Relaxed point defects in Sr2ScSbO6 (P21/c)

Each is one defect in a periodic cell, named by the atoms that it adds and removes. Nearby atoms may have rearranged, and its site needn't be the most stable one. Unless it was free, the lattice is the bulk crystal's, which may come from another functional.

One Sc vacancy (O48Sb8Sc7Sr16, net moment 1 μB), relaxed in r2SCAN+rVV10:
79
Lattice="-5.6764 5.6711 8.0134 11.3528 0 -16.0268 -5.6949 -5.6711 -8.0126" pbc="T T T"
O 4.495 -4.16 -19.847
O 2.545 -2.924 -17.981
Sr 5.596 -2.635 -18.001
O 4.087 -1.312 -16.255
Sb 2.843 -2.868 -16.014
Sc 5.665 -0.01 -16.012
O 1.607 -4.41 -15.803
O 6.901 -1.672 -15.792
O 1.378 -1.642 -15.787
Sr 2.757 -0.125 -14.18
Sr -0.027 -2.943 -14.114
O 3.194 -2.873 -14.062
Sr 8.338 -0.237 -14
O 5.39 0.032 -13.947
O 1.432 1.235 -12.492
O 1.193 -1.463 -12.445
O 7.209 1.212 -12.223
Sc -2.849 -2.876 -12.02
O -1.486 -1.162 -12.037
Sb 5.653 -0.008 -11.986
Sc 2.847 2.833 -11.997
Sc 8.498 2.838 -11.996
Sb 0.056 0.014 -11.874
O -1.245 -4.13 -11.813
O 4.119 -1.239 -11.797
O 4.434 1.527 -11.74
O -3.026 -2.788 -9.982
Sr -0.023 -2.845 -9.994
O 0.444 -0.144 -10.027
O 5.947 -0.118 -10.045
Sr -2.913 0.064 -10
O 2.428 2.662 -9.973
Sr 3 0.086 -9.944
Sr 5.649 3.185 -9.794
O -1.577 -1.277 -8.265
O -1.299 1.583 -8.275
O 4.333 1.526 -8.216
O 3.966 4.274 -8.215
Sb -2.785 -2.8 -7.988
Sc -5.663 -0.017 -8.002
Sc -0.016 0.001 -7.963
Sb 2.778 2.777 -8.009
O -3.995 -4.264 -7.822
O -4.304 -1.532 -7.797
O 1.263 -1.626 -7.714
O 1.606 1.23 -7.733
Sr -5.577 -2.813 -6.026
O -2.504 -2.7 -6.022
Sr -2.875 -0.071 -5.96
Sr 0.009 2.722 -5.962
O 3.092 2.804 -6.046
Sr 2.843 -0.07 -5.922
O -5.984 -0.012 -5.934
O -0.337 0.034 -5.937
O -4.441 -1.511 -4.174
O -4.204 1.295 -4.226
O 1.5 1.272 -4.217
O 1.232 4.13 -4.186
Sb -5.691 0.014 -3.968
Sb -0.022 -0.001 -3.997
Sc -2.827 2.832 -4.021
O -1.549 -1.262 -3.769
O -1.276 1.538 -3.813
O -7.211 -1.23 -3.707
O 0.201 0.035 -2.1
O -5.321 0.024 -2.026
Sr 0.114 2.782 -1.971
Sr -2.724 0.07 -1.942
O -3.107 2.743 -1.891
Sr -8.743 0.052 -1.809
O -1.54 4.237 -0.202
O -6.897 1.645 -0.149
O -1.171 1.568 -0.098
Sb -2.914 2.866 0.072
O -3.979 1.241 0.26
O -0.968 0.711 0.901
O -2.489 2.899 1.979
Sr -5.694 2.718 2.101
O -4.421 4.155 3.783
